Relaxed surfaces of MnAu5In (Cm)

Miller indices refer to the conventional cell with roughly a = 9.4 Å, b = 4.0 Å, c = 6.6 Å, beta = 97.6°. A slab's termination, or an adsorbate's site, needn't be the most stable one. Unless it was free, the lattice is the bulk crystal's, which may come from another functional.

A (112) slab (20 Au, 4 In and 4 Mn atoms, net moment 18.1 μB), relaxed in r2SCAN with the first 14 atoms held:
28
Lattice="5.0336 0 0 2.5273 10.0465 0 0 0 21.9851" pbc="T T F"
Au 6.338 5.236 9.646
Au 3.812 3.848 9.688
Au 3.816 6.717 9.687
Mn 1.438 2.427 9.783
In 6.414 8.178 9.758
Au 4.045 1.02 9.862
Au 3.99 9.658 9.853
Au 4.953 2.808 12.123
Au 2.426 1.42 12.165
Au 2.43 4.289 12.164
In 5.029 5.75 12.234
Mn 0.052 -0.001 12.259
Au 2.605 7.23 12.329
Au 5.187 8.639 12.339
Au 5.347 6.328 7.146
Au 2.829 7.723 7.062
Au 5.371 9.165 7.15
In 0.336 0.603 7.151
Au 5.458 3.508 7.338
Mn 2.886 4.942 7.321
Au 2.855 2.067 7.388
Au 0.995 1.798 14.639
Au 3.565 0.325 14.664
Mn 6.155 7.551 14.728
Au 3.539 8.989 14.712
Au 6.131 4.761 14.81
In 3.544 3.282 14.907
Au 3.667 6.174 14.852

A (112) slab (20 Au, 4 In and 4 Mn atoms, net moment 18.1 μB), relaxed in r2SCAN with the first 14 atoms held:
28
Lattice="5.0336 0 0 2.5273 10.0465 0 0 0 21.9851" pbc="T T F"
Au 2.829 7.723 5.812
In 0.336 0.603 5.901
Au 5.347 6.328 5.896
Au 5.371 9.165 5.9
Au 2.855 2.067 6.138
Au 5.458 3.508 6.088
Mn 2.886 4.942 6.071
Au 3.812 3.848 8.438
Au 6.338 5.236 8.396
Au 3.816 6.717 8.437
Mn 1.438 2.427 8.533
In 6.414 8.178 8.508
Au 4.045 1.02 8.612
Au 3.99 9.658 8.603
Au 2.386 1.333 10.923
Au 4.905 2.741 10.909
Au 2.379 4.176 10.903
In 4.918 5.655 10.975
Au 2.457 7.162 11.042
Au 5.047 8.564 11.097
Mn 7.519 9.984 11.114
Au 0.885 1.629 13.404
Au 3.438 0.173 13.471
Au 5.986 4.602 13.522
Mn 6.015 7.401 13.467
Au 3.414 8.825 13.508
Au 3.512 6.02 13.56
In 3.415 3.128 13.674

A (112) slab (20 Au, 4 In and 4 Mn atoms, net moment 18.1 μB), relaxed in r2SCAN with the first 14 atoms held:
28
Lattice="5.0336 0 0 2.5273 10.0465 0 0 0 21.9851" pbc="T T F"
In 3.544 3.282 5.829
Au 6.131 4.761 5.925
Au 3.667 6.174 5.883
Mn 6.155 7.551 6.007
Au 3.539 8.989 6.023
Au 3.565 0.325 6.072
Au 0.995 1.798 6.097
Au 2.605 7.23 8.406
Au 5.187 8.639 8.396
Mn 0.052 -0.001 8.476
In 5.029 5.75 8.501
Au 2.426 1.42 8.57
Au 4.953 2.808 8.612
Au 2.43 4.289 8.571
Au 4.085 1.043 10.878
Au 4.009 9.69 10.883
Mn 1.466 2.469 10.969
Au 3.866 3.877 11.062
Au 1.365 5.285 11.078
Au 3.882 6.756 11.051
In 6.467 8.217 11.065
Au 2.915 2.128 13.351
Au 5.525 3.581 13.411
Mn 2.954 5.014 13.413
In 0.399 0.676 13.608
Au 5.425 6.399 13.597
Au 5.434 9.241 13.63
Au 2.909 7.794 13.697

A (112) slab with H added as an adsorbate (40 Au, 1 H, 8 In and 8 Mn atoms, net moment 27.3 μB), relaxed in r2SCAN with the first 28 atoms held:
57
Lattice="10.0671 0 0 2.5273 10.0465 0 0 0 21.9851" pbc="T T F"
Au 2.829 7.723 5.812
Au 7.863 7.723 5.812
In 0.336 0.603 5.901
In 5.37 0.603 5.901
Au 5.347 6.328 5.896
Au 10.381 6.328 5.896
Au 5.371 9.165 5.9
Au 10.404 9.165 5.9
Au 2.855 2.067 6.138
Au 7.888 2.067 6.138
Au 5.458 3.508 6.088
Au 10.492 3.508 6.088
Mn 2.886 4.942 6.071
Mn 7.92 4.942 6.071
Au 3.812 3.848 8.438
Au 8.845 3.848 8.438
Au 6.338 5.236 8.396
Au 11.372 5.236 8.396
Au 3.816 6.717 8.437
Au 8.849 6.717 8.437
Mn 1.438 2.427 8.533
Mn 6.471 2.427 8.533
In 6.414 8.178 8.508
In 11.448 8.178 8.508
Au 4.045 1.02 8.612
Au 9.078 1.02 8.612
Au 3.99 9.658 8.603
Au 9.024 9.658 8.603
Au 7.433 1.368 10.916
Au 4.932 2.794 10.894
Au 9.967 2.768 10.888
Au 2.396 4.208 10.901
Au 7.445 4.213 10.915
Au 2.419 1.356 10.971
In 4.937 5.701 10.983
In 9.969 5.694 10.972
Au 2.481 7.216 11.064
Au 7.488 7.206 11.063
Au 5.052 8.605 11.096
Au 10.088 8.599 11.076
Mn 7.515 10.037 11.118
Mn 12.581 10.012 11.127
Au 5.939 1.632 13.392
Au 0.868 1.709 13.421
Au 8.502 0.211 13.458
Au 5.976 4.629 13.535
Au 10.99 4.644 13.53
Au 3.491 6.006 13.537
Mn 6.015 7.43 13.491
Mn 11.051 7.437 13.453
Au 8.481 8.843 13.484
Au 3.486 0.265 13.636
Au 8.526 6.052 13.566
Au 3.385 8.845 13.601
In 3.412 3.14 13.655
In 8.423 3.155 13.679
H 5.073 8.941 14.424

A (112) slab with H added as an adsorbate (40 Au, 1 H, 8 In and 8 Mn atoms, net moment 17.9 μB), relaxed in r2SCAN with the first 28 atoms held:
57
Lattice="10.0671 0 0 2.5273 10.0465 0 0 0 21.9851" pbc="T T F"
Au 2.829 7.723 5.812
Au 7.863 7.723 5.812
In 0.336 0.603 5.901
In 5.37 0.603 5.901
Au 5.347 6.328 5.896
Au 10.381 6.328 5.896
Au 5.371 9.165 5.9
Au 10.404 9.165 5.9
Au 2.855 2.067 6.138
Au 7.888 2.067 6.138
Au 5.458 3.508 6.088
Au 10.492 3.508 6.088
Mn 2.886 4.942 6.071
Mn 7.92 4.942 6.071
Au 3.812 3.848 8.438
Au 8.845 3.848 8.438
Au 6.338 5.236 8.396
Au 11.372 5.236 8.396
Au 3.816 6.717 8.437
Au 8.849 6.717 8.437
Mn 1.438 2.427 8.533
Mn 6.471 2.427 8.533
In 6.414 8.178 8.508
In 11.448 8.178 8.508
Au 4.045 1.02 8.612
Au 9.078 1.02 8.612
Au 3.99 9.658 8.603
Au 9.024 9.658 8.603
Au 4.919 2.73 10.888
Au 9.984 2.708 10.911
Au 7.388 4.198 10.908
Au 2.42 1.325 10.997
Au 7.436 1.321 10.973
Au 2.374 4.174 10.997
In 9.958 5.643 10.97
In 4.921 5.673 10.969
Au 2.453 7.08 10.983
Au 7.504 7.099 10.992
Mn 7.507 9.944 11.039
Au 5.011 8.576 11.126
Au 10.054 8.562 11.107
Mn 12.554 9.954 11.059
Au 5.452 1.33 13.389
Au 7.964 2.784 13.428
Mn 10.474 9.992 13.45
Au 10.381 1.319 13.515
Au 5.441 4.198 13.489
Au 10.413 4.246 13.514
Au 2.894 8.587 13.458
Au 7.932 8.623 13.47
Mn 5.444 10.006 13.466
Au 2.976 2.845 13.598
Au 10.435 7.144 13.62
Au 5.42 7.15 13.619
In 2.887 5.711 13.823
In 7.893 5.702 13.817
H 1.998 1.572 14.368

A (112) slab with CO added as an adsorbate (40 Au, 1 C, 8 In, 8 Mn and 1 O atoms, net moment 27.8 μB), relaxed in r2SCAN with the first 28 atoms held:
58
Lattice="10.0671 0 0 2.5273 10.0465 0 0 0 21.9851" pbc="T T F"
Au 2.829 7.723 5.812
Au 7.863 7.723 5.812
In 0.336 0.603 5.901
In 5.37 0.603 5.901
Au 5.347 6.328 5.896
Au 10.381 6.328 5.896
Au 5.371 9.165 5.9
Au 10.404 9.165 5.9
Au 2.855 2.067 6.138
Au 7.888 2.067 6.138
Au 5.458 3.508 6.088
Au 10.492 3.508 6.088
Mn 2.886 4.942 6.071
Mn 7.92 4.942 6.071
Au 3.812 3.848 8.438
Au 8.845 3.848 8.438
Au 6.338 5.236 8.396
Au 11.372 5.236 8.396
Au 3.816 6.717 8.437
Au 8.849 6.717 8.437
Mn 1.438 2.427 8.533
Mn 6.471 2.427 8.533
In 6.414 8.178 8.508
In 11.448 8.178 8.508
Au 4.045 1.02 8.612
Au 9.078 1.02 8.612
Au 3.99 9.658 8.603
Au 9.024 9.658 8.603
Au 2.394 1.384 10.915
Au 7.436 1.384 10.918
Au 4.926 2.794 10.897
Au 9.96 2.792 10.909
Au 2.406 4.225 10.915
Au 7.44 4.224 10.905
In 4.941 5.713 10.987
In 9.971 5.702 10.972
Au 2.476 7.212 11.043
Au 7.501 7.214 11.072
Au 5.062 8.622 11.111
Au 10.099 8.615 11.095
Mn 7.542 10.042 11.081
Mn 12.568 10.035 11.099
Au 3.445 0.286 13.45
Au 0.89 1.692 13.426
Au 5.94 1.697 13.403
Au 8.48 0.254 13.469
Au 11.005 4.649 13.545
Au 5.98 4.65 13.509
Mn 6.01 7.478 13.455
Mn 11.05 7.46 13.465
Au 3.396 8.889 13.494
Au 8.464 8.902 13.488
Au 3.483 6.071 13.554
Au 8.555 6.089 13.559
In 3.416 3.193 13.689
In 8.454 3.2 13.69
C 5.93 7.769 15.487
O 5.894 7.884 16.615

A (112) slab (40 Au, 8 In and 8 Mn atoms, net moment 36.4 μB), relaxed in r2SCAN with the first 28 atoms held:
56
Lattice="10.0671 0 0 2.5273 10.0465 0 0 0 21.9851" pbc="T T F"
Au 2.829 7.723 5.812
Au 7.863 7.723 5.812
In 0.336 0.603 5.901
In 5.37 0.603 5.901
Au 5.347 6.328 5.896
Au 10.381 6.328 5.896
Au 5.371 9.165 5.9
Au 10.404 9.165 5.9
Au 2.855 2.067 6.138
Au 7.888 2.067 6.138
Au 5.458 3.508 6.088
Au 10.492 3.508 6.088
Mn 2.886 4.942 6.071
Mn 7.92 4.942 6.071
Au 3.812 3.848 8.438
Au 8.845 3.848 8.438
Au 6.338 5.236 8.396
Au 11.372 5.236 8.396
Au 3.816 6.717 8.437
Au 8.849 6.717 8.437
Mn 1.438 2.427 8.533
Mn 6.471 2.427 8.533
In 6.414 8.178 8.508
In 11.448 8.178 8.508
Au 4.045 1.02 8.612
Au 9.078 1.02 8.612
Au 3.99 9.658 8.603
Au 9.024 9.658 8.603
Au 2.4 1.39 10.918
Au 7.438 1.386 10.92
Au 4.93 2.792 10.901
Au 9.964 2.792 10.904
Au 2.407 4.228 10.911
Au 7.442 4.227 10.91
In 4.942 5.708 10.986
In 9.976 5.707 10.986
Au 2.478 7.217 11.052
Au 7.512 7.218 11.052
Au 5.07 8.629 11.112
Au 10.104 8.623 11.11
Mn 7.542 10.04 11.101
Mn 12.574 10.04 11.105
Au 0.895 1.688 13.415
Au 5.934 1.692 13.416
Au 3.453 0.249 13.464
Au 8.485 0.246 13.472
Au 5.989 4.665 13.542
Au 11.026 4.662 13.546
Mn 6.025 7.462 13.471
Mn 11.06 7.463 13.483
Au 3.42 8.894 13.506
Au 8.447 8.899 13.503
Au 3.517 6.092 13.58
Au 8.555 6.095 13.574
In 3.42 3.21 13.697
In 8.456 3.21 13.695
